Relaxed structures from a DFT study of the reaction O-H* + Hf(NEtMe)4 → O-Hf(NEtMe)3* + HNEtMe (first ligand exchange) on amorphous SiO2 with 4.1 OH per nm²

They can include metastable forms and reference structures, such as a clean host or a free molecule. Learned potentials proposed many of the starting structures, and made any amorphous part.

A slab (C9H35HfN3O60Si29), relaxed in r2SCAN+rVV10 with the first 34 atoms held:
137
Lattice="12.0481 0 0 -0.1842 12.0409 0 0 0 32.5" pbc="T T F"
H 6.495 8.504 6
H 1.397 2.37 6.221
H 5.891 4.253 6.189
H 11.44 11.547 6.236
O 0.269 11.591 6.618
O 0.771 2.226 6.933
O 8.161 3.645 7.092
H 10.633 4.226 7.212
Si 6.606 3.958 7.436
Si 6.571 8.685 7.449
Si 0.771 0.764 7.654
O 7.192 10.182 7.744
H 2.94 4.14 7.884
Si 9.444 3.98 8.027
O 5.941 2.668 8.148
O 7.549 7.546 8.092
O 5.076 8.57 8.086
O 2.237 0.405 8.21
O 6.488 5.182 8.481
O 9.145 0.083 8.704
O 11.695 0.874 8.784
O 9.067 5.368 8.81
O 3.884 10.753 8.875
O 9.703 2.679 8.951
Si 7.654 6.183 8.968
Si 7.948 10.878 9.001
Si 3.326 0.06 9.347
Si 10.2 1.178 9.301
Si 4.285 9.267 9.312
O 8.806 9.659 9.647
O 2.968 8.441 9.835
O 6.863 11.426 10.101
O 5.329 9.28 10.562
O 2.308 11.819 10.685
Si 3.025 4.301 9.324
O 3.03 5.896 9.456
O 4.469 1.164 9.659
Si 5.364 2.512 9.665
O 4.39 3.747 9.989
O 1.813 3.594 10.135
O 7.313 6.416 10.534
Si 2.849 7.019 10.571
O 6.526 2.602 10.804
O 10.346 1.1 10.901
Si 9.184 9.469 11.222
O 1.403 6.777 11.262
O 11.72 3.298 11.497
O 10.657 10.007 11.543
Si 1.285 3.321 11.642
O 4.129 7.033 11.583
O 9.029 3.192 11.749
O 8.993 7.954 11.706
Si 7.103 11.497 11.704
Si 10.446 2.391 11.884
Si 4.964 8.399 11.913
Si 7.609 2.433 11.999
Si 7.656 7.068 11.969
Si 1.988 0.279 12.132
O 7.975 0.859 12.053
O 8.154 10.35 12.11
O 1.922 1.915 12.196
O 0.316 11.783 12.374
O 6.406 7.986 12.498
O 1.684 4.571 12.627
Si 1.157 6.126 12.737
O 5.851 11.35 12.721
O 3.986 9.265 12.863
Si 11.402 10.589 12.853
O 7.945 6.029 13.16
O 11.709 6.156 13.336
O 2.736 11.617 13.269
O 10.731 1.877 13.376
O 0.194 9.339 13.431
O 7.121 2.767 13.504
O 1.962 7.187 13.69
O 10.363 11.286 13.918
Si 3.353 10.272 13.959
H 3.705 4.081 14.26
Si 1.146 8.429 14.39
H 7.963 10.316 14.402
Si 5.947 11.288 14.369
Si 10.341 0.777 14.485
H 3.05 1.756 14.615
Si 8.309 6.4 14.72
O 9.732 7.194 14.715
H 1.655 2.807 14.827
O 7.109 10.255 14.848
O 8.805 1.073 14.894
Si 7.386 1.898 14.875
Si 11.203 6.503 14.888
O 2.278 9.481 14.89
O 4.548 10.728 14.938
O 6.269 0.732 14.961
H 6.99 8.181 15.149
C 2.623 2.522 15.273
C 3.541 3.739 15.282
O 7.144 7.267 15.422
O 0.17 7.698 15.454
O 8.525 5.033 15.577
O 11.326 1.006 15.743
H 4.514 3.498 15.711
H 3.107 4.569 15.843
H 9.515 4.938 15.758
O 11.119 5.214 15.796
H 7.592 3.746 16.028
O 7.196 2.849 16.149
H 4.087 0.703 16.516
N 2.374 1.93 16.592
H 11.715 4.372 16.893
Hf 0.454 1.769 17.092
H 9.568 3.068 17.078
C 3.574 1.38 17.206
H 4.286 2.163 17.487
H 1.914 4.658 17.693
H 1.018 10.159 17.655
N -0.024 3.832 17.788
H 10.834 11.254 17.951
H 3.313 0.816 18.102
C 9.754 2.92 18.141
H 10.033 1.873 18.307
C 1.055 4.661 18.36
H 0.705 5.69 18.486
H 8.803 3.078 18.648
H -0.081 9.174 18.624
C 0.481 10.109 18.604
N 0.395 0.549 18.664
C 10.814 3.875 18.651
H 10.436 4.903 18.651
C 11.583 11.297 18.746
H 1.361 4.27 19.332
H 1.215 10.077 19.411
H 1.659 1.872 19.702
H 11.111 3.625 19.675
H 11.038 11.236 19.698
C 1.172 0.899 19.839
H 1.97 0.177 20.048
H 0.535 0.971 20.73

A slab (C9H35HfN3O60Si29), relaxed in r2SCAN+rVV10 with the first 34 atoms held:
137
Lattice="12.0481 0 0 -0.1842 12.0409 0 0 0 32.5" pbc="T T F"
H 6.495 8.504 6
H 1.397 2.37 6.221
H 5.891 4.253 6.189
H 11.44 11.547 6.236
O 0.269 11.59 6.618
O 0.771 2.226 6.933
O 8.161 3.645 7.092
H 10.634 4.226 7.212
Si 6.606 3.958 7.436
Si 6.571 8.685 7.449
Si 0.771 0.764 7.654
O 7.192 10.182 7.744
H 2.94 4.14 7.884
Si 9.444 3.98 8.027
O 5.941 2.668 8.148
O 7.549 7.546 8.092
O 5.076 8.57 8.086
O 2.237 0.405 8.21
O 6.488 5.182 8.481
O 9.145 0.083 8.704
O 11.695 0.874 8.784
O 9.067 5.368 8.81
O 3.884 10.753 8.875
O 9.703 2.679 8.951
Si 7.654 6.183 8.968
Si 7.948 10.878 9
Si 3.326 0.06 9.346
Si 10.2 1.178 9.301
Si 4.285 9.267 9.312
O 8.806 9.659 9.647
O 2.968 8.441 9.835
O 6.863 11.426 10.101
O 5.329 9.28 10.562
O 2.308 11.819 10.685
Si 3.014 4.286 9.326
O 2.992 5.881 9.466
O 4.468 1.166 9.66
Si 5.364 2.515 9.668
O 4.386 3.751 9.988
O 1.81 3.546 10.124
O 7.319 6.413 10.536
Si 2.839 7.02 10.568
O 6.525 2.618 10.809
O 10.35 1.097 10.9
Si 9.188 9.473 11.221
O 1.386 6.801 11.261
O 11.726 3.284 11.526
O 10.667 9.996 11.54
Si 1.294 3.298 11.641
O 4.124 7.026 11.573
O 8.994 7.957 11.71
Si 7.102 11.495 11.706
O 9.034 3.189 11.755
Si 10.445 2.376 11.899
Si 4.959 8.394 11.907
O 7.966 0.864 12.041
Si 7.608 2.437 12.005
Si 7.655 7.074 11.967
Si 2.001 0.269 12.142
O 8.162 10.356 12.106
O 1.929 1.905 12.224
O 0.333 11.76 12.386
O 6.401 7.984 12.491
O 1.717 4.574 12.583
Si 1.174 6.113 12.721
O 5.857 11.34 12.73
O 3.976 9.256 12.85
Si 11.406 10.575 12.856
O 7.946 6.047 13.173
O 2.755 11.613 13.275
O 10.712 1.853 13.389
O 11.73 6.092 13.356
O 0.184 9.309 13.436
O 7.128 2.769 13.514
O 1.967 7.169 13.686
O 10.367 11.261 13.919
Si 3.367 10.265 13.956
Si 1.164 8.421 14.382
Si 5.947 11.295 14.381
Si 10.323 0.749 14.504
H 8.022 10.466 14.553
Si 8.274 6.455 14.728
O 9.747 7.157 14.742
O 8.759 0.993 14.845
Si 7.381 1.878 14.876
Si 11.22 6.514 14.868
O 2.289 9.468 14.881
O 7.128 10.285 14.869
O 4.564 10.689 14.94
O 6.229 0.745 14.959
H 1.53 2.794 15.005
H 1.832 4.522 15.103
H 7.063 8.336 15.122
O 7.157 7.406 15.376
O 0.194 7.667 15.449
O 8.381 5.105 15.634
C 1.844 3.595 15.688
O 11.254 0.986 15.775
O 11.09 5.231 15.833
H 9.31 4.931 15.89
H 2.886 3.408 15.977
H 7.543 3.738 16.045
O 7.26 2.807 16.17
H 11.805 4.578 16.189
H 0.21 10.771 16.431
N 0.944 3.688 16.845
Hf 0.294 1.733 17.245
H 1.467 5.689 17.192
H 2.608 10.862 17.15
H 3.987 0.983 17.318
C 0.497 10.576 17.467
H 9.839 2.703 17.618
H 0.563 9.495 17.592
N 1.929 0.653 17.715
C 1.402 4.745 17.755
C 1.817 11.243 17.811
C 3.206 1.272 18.033
H 3.13 2.363 18.02
H 8.965 0.405 18.065
H 2.427 4.528 18.092
H 11.737 10.934 18.116
H 7.806 1.673 18.48
C 9.869 2.281 18.637
H 11.516 5.154 18.62
C 8.767 1.235 18.748
H 2.111 10.968 18.835
N 11.216 1.773 18.894
C 0.486 4.934 18.947
H 3.545 0.98 19.036
H 9.66 3.127 19.31
H 0.453 4.038 19.57
H 0.835 5.768 19.557
H 8.696 0.838 19.761
C 11.444 1.356 20.26
H 0.437 1.057 20.386
H 10.814 0.507 20.552
H 11.235 2.176 20.962

A slab (C9H35HfN3O60Si29), relaxed in r2SCAN+rVV10 with the first 34 atoms held:
137
Lattice="12.0481 0 0 -0.1842 12.0409 0 0 0 32.5" pbc="T T F"
H 6.495 8.504 6
H 1.397 2.37 6.221
H 5.891 4.253 6.189
H 11.44 11.547 6.236
O 0.269 11.59 6.618
O 0.771 2.226 6.933
O 8.161 3.645 7.092
H 10.634 4.226 7.212
Si 6.606 3.958 7.436
Si 6.571 8.685 7.449
Si 0.771 0.764 7.654
O 7.192 10.182 7.744
H 2.94 4.14 7.884
Si 9.444 3.98 8.027
O 5.941 2.668 8.148
O 7.549 7.546 8.092
O 5.076 8.57 8.086
O 2.237 0.405 8.21
O 6.488 5.182 8.481
O 9.145 0.083 8.704
O 11.695 0.874 8.784
O 9.067 5.368 8.81
O 3.884 10.753 8.875
O 9.703 2.679 8.951
Si 7.654 6.183 8.968
Si 7.948 10.878 9
Si 3.326 0.06 9.346
Si 10.2 1.178 9.301
Si 4.285 9.267 9.312
O 8.806 9.659 9.647
O 2.968 8.441 9.835
O 6.863 11.426 10.101
O 5.329 9.28 10.562
O 2.308 11.819 10.685
Si 3.015 4.286 9.326
O 2.994 5.881 9.465
O 4.468 1.166 9.66
Si 5.365 2.515 9.669
O 4.387 3.751 9.988
O 1.811 3.548 10.125
O 7.319 6.413 10.537
Si 2.84 7.02 10.568
O 6.525 2.616 10.809
O 10.349 1.096 10.9
Si 9.188 9.472 11.221
O 1.386 6.799 11.26
O 11.726 3.285 11.522
O 10.667 9.995 11.54
Si 1.293 3.299 11.64
O 4.124 7.026 11.573
O 8.995 7.957 11.71
Si 7.103 11.495 11.706
O 9.034 3.19 11.754
Si 10.445 2.376 11.898
Si 4.96 8.394 11.907
O 7.966 0.863 12.043
Si 7.609 2.437 12.005
Si 7.655 7.074 11.967
Si 2 0.269 12.142
O 8.162 10.356 12.106
O 1.927 1.905 12.224
O 0.333 11.759 12.386
O 6.402 7.984 12.49
O 1.714 4.573 12.586
Si 1.173 6.113 12.72
O 5.857 11.339 12.729
O 3.976 9.257 12.85
Si 11.405 10.575 12.856
O 7.946 6.047 13.173
O 2.755 11.614 13.275
O 10.714 1.855 13.387
O 11.728 6.095 13.353
O 0.183 9.309 13.437
O 7.13 2.77 13.515
O 1.966 7.168 13.685
O 10.366 11.262 13.917
Si 3.368 10.266 13.956
Si 1.164 8.421 14.381
Si 5.948 11.295 14.38
Si 10.326 0.751 14.502
H 8.022 10.462 14.547
Si 8.271 6.458 14.728
O 9.745 7.16 14.742
O 8.765 0.998 14.848
Si 7.384 1.879 14.877
Si 11.218 6.515 14.866
O 2.288 9.469 14.88
O 7.129 10.285 14.868
O 4.565 10.69 14.94
O 6.233 0.745 14.96
H 1.552 2.824 15.01
H 1.834 4.555 15.129
H 7.063 8.341 15.121
O 7.155 7.41 15.374
O 0.193 7.667 15.449
O 8.377 5.11 15.637
C 1.851 3.622 15.704
O 11.263 0.986 15.769
O 11.085 5.231 15.829
H 9.306 4.933 15.889
H 2.892 3.445 15.999
H 7.542 3.739 16.046
O 7.259 2.807 16.171
H 11.8 4.581 16.187
H 0.213 10.776 16.431
N 0.939 3.694 16.854
H 2.623 10.864 17.126
Hf 0.306 1.729 17.237
H 1.446 5.696 17.218
H 3.999 0.992 17.299
C 0.516 10.571 17.461
H 9.848 2.691 17.623
H 0.59 9.489 17.573
N 1.943 0.651 17.701
C 1.376 4.75 17.776
C 1.836 11.241 17.794
H 9.003 0.366 17.981
C 3.218 1.275 18.017
H 3.138 2.366 18.006
H 2.395 4.536 18.133
H 11.764 10.917 18.125
H 7.821 1.6 18.431
C 9.872 2.235 18.628
H 11.472 5.152 18.604
C 8.787 1.168 18.691
H 2.141 10.966 18.815
N 11.224 1.74 18.885
H 3.562 0.982 19.018
C 0.435 4.931 18.951
H 9.642 3.054 19.326
H 0.39 4.032 19.569
H 0.77 5.762 19.572
H 8.714 0.733 19.689
C 11.444 1.282 20.238
H 0.445 1.012 20.371
H 10.839 0.403 20.491
H 11.199 2.069 20.966
